Relaxed structures: NaSbO3/PbZr0.25Ge0.75O3 on LSAT(001)

Each layer is strained to the substrate's lattice, and an alloy is one ordered cell. In a superlattice, the layers' middles were held while the interfaces relaxed.

Bulk PbZr0.25Ge0.75O3, strained in its (001) plane, started from a⁻a⁻c⁺ tilts (PbZr0.25Ge0.75O3), relaxed in r2SCAN:
{"group": "P-1", "cell": {"a": 5.463, "b": 5.463, "c": 7.968, "alpha": 90.0, "beta": 90.0, "gamma": 90.0}, "sites": [["Ge", "1b", 0, 0, 0.5], ["Ge", "1e", 0.5, 0.5, 0], ["Ge", "1h", 0.5, 0.5, 0.5], ["O", "2i", 0.0002, 0.9999, 0.2658], ["O", "2i", 0.2328, 0.7337, 0.5001], ["O", "2i", 0.2498, 0.2777, 0.9999], ["O", "2i", 0.2663, 0.2328, 0.5001], ["O", "2i", 0.2777, 0.7502, 0.9999], ["O", "2i", 0.4996, 0.5001, 0.2619], ["Pb", "2i", 0.0002, 0.5, 0.2617], ["Pb", "2i", 0.4999, 0, 0.7383], ["Zr", "1a", 0, 0, 0]]}

Bulk PbZr0.25Ge0.75O3, strained in its (001) plane, started from a⁻a⁻c⁻ tilts (PbZr0.25Ge0.75O3), relaxed in r2SCAN:
{"group": "P-1", "cell": {"a": 5.463, "b": 5.463, "c": 7.968, "alpha": 90.0, "beta": 90.0, "gamma": 90.0}, "sites": [["Ge", "1b", 0, 0, 0.5], ["Ge", "1e", 0.5, 0.5, 0], ["Ge", "1h", 0.5, 0.5, 0.5], ["O", "2i", 0.0003, 0.9999, 0.2658], ["O", "2i", 0.2327, 0.7337, 0.5003], ["O", "2i", 0.25, 0.2775, 0.9999], ["O", "2i", 0.2663, 0.2327, 0.5001], ["O", "2i", 0.2775, 0.75, 0.9998], ["O", "2i", 0.4994, 0.5002, 0.2619], ["Pb", "2i", 0.0003, 0.5, 0.2617], ["Pb", "2i", 0.4999, 0.0001, 0.7383], ["Zr", "1a", 0, 0, 0]]}

A superlattice of the two layers (10 Ge, 11 Na, 72 O, 13 Pb, 11 Sb and 3 Zr atoms), relaxed in r2SCAN:
120
Lattice="5.463 0 0 0 5.463 0 -0.0015 0.001 46.9658" pbc="T T T"
Sb 5.455 0.016 0.022
Ge 2.706 2.731 0.064
O 3.955 4.194 0.146
O 4.159 1.523 0.16
Na 5.461 2.669 1.83
Na 2.724 5.373 1.836
O 0.409 0.072 1.918
O 2.333 2.797 1.872
O 3.838 1.111 3.493
O 4.351 3.851 3.49
Sb 5.448 0.005 3.84
Sb 2.735 2.735 3.799
O 1.117 1.601 4.143
O 1.603 4.332 4.139
Na 2.685 0.199 5.726
O 3.196 2.612 5.736
Na 0.038 2.924 5.73
O 4.983 5.341 5.751
O 1.126 1.596 7.317
O 1.606 4.328 7.317
Sb 0 0 7.661
Sb 2.732 2.732 7.661
O 3.857 1.135 8.006
O 4.337 3.867 8.006
O 0.48 0.123 9.577
Na 5.423 2.534 9.577
O 2.251 2.854 9.577
Na 2.771 5.265 9.577
O 3.857 1.135 11.148
O 4.337 3.867 11.148
Sb 0 0 11.492
Sb 2.731 2.732 11.492
O 1.126 1.596 11.836
O 1.606 4.328 11.836
Na 2.692 0.198 13.407
O 3.212 2.609 13.407
Na 0.04 2.929 13.407
O 4.983 5.34 13.407
O 1.13 1.597 14.96
O 1.611 4.33 14.991
Sb 0 0.004 15.305
Sb 2.737 2.727 15.316
O 3.86 1.131 15.655
O 4.342 3.868 15.661
O 0.466 0.161 17.209
Na 5.444 2.552 17.221
O 2.278 2.807 17.227
Na 2.764 5.258 17.216
O 4.343 3.861 18.8
O 3.835 1.1 18.869
Sb 0.01 5.457 19.106
Sb 2.736 2.72 19.152
O 1.639 4.361 19.319
O 1.098 1.63 19.468
O 5.249 5.356 21.044
O 3.064 2.782 21.089
Pb 2.747 0.005 21.26
Na 0.009 2.777 21.3
O 1.442 1.46 23.014
O 1.447 4.021 23.026
Zr 0.013 0.008 23.125
Ge 2.753 2.738 23.133
O 4.037 1.446 23.219
O 4.016 4.051 23.254
O 0.059 0.011 25.231
Pb 0.017 2.728 25.185
O 2.624 2.734 25.19
Pb 2.772 5.443 25.208
O 4.05 1.327 27.043
O 4.131 4.064 27.031
Ge 0.012 0.002 27.079
O 1.312 1.415 27.135
Ge 2.717 2.727 27.081
O 1.404 4.146 27.125
O 5.421 5.462 28.932
O 2.779 2.743 28.973
Pb 5.436 2.731 28.961
Pb 2.732 5.454 28.964
Zr -0.001 0 31.029
O 1.516 1.365 31.028
O 4.098 1.517 31.03
Ge 2.731 2.732 31.029
O 1.364 3.946 31.029
O 3.945 4.099 31.03
O 0 0.001 33.147
Pb 2.731 0.001 33.114
Pb 0.001 2.732 33.114
O 2.729 2.732 33.116
Ge -0.001 0.001 35.013
O 4.008 1.273 35.013
O 1.271 1.455 35.014
Ge 2.731 2.732 35.013
O 4.19 4.009 35.012
O 1.454 4.192 35.014
Pb 2.73 0.001 36.912
O 2.733 2.733 36.91
Pb 5.461 2.732 36.912
O 5.461 5.463 36.879
Ge 2.731 2.725 38.914
Zr 0.001 0.001 39.023
O 1.497 1.385 38.976
O 4.079 1.505 39.001
O 1.376 3.955 38.977
O 3.946 4.087 39.013
O 0.048 0.008 41.132
Pb 0.086 2.703 41.135
Pb 2.757 5.36 41.136
O 2.614 2.786 41.18
O 4.065 1.322 42.948
Ge 5.45 0.002 43.02
Ge 2.759 2.704 43.04
O 4.123 4.095 42.951
O 1.291 1.416 43.095
O 1.367 4.168 43.106
Pb 0.023 2.716 44.94
O 2.853 2.768 44.94
Pb 2.71 5.401 44.942
O 5.309 0.028 44.975
O 1.463 1.339 46.732
O 1.305 4.012 46.733
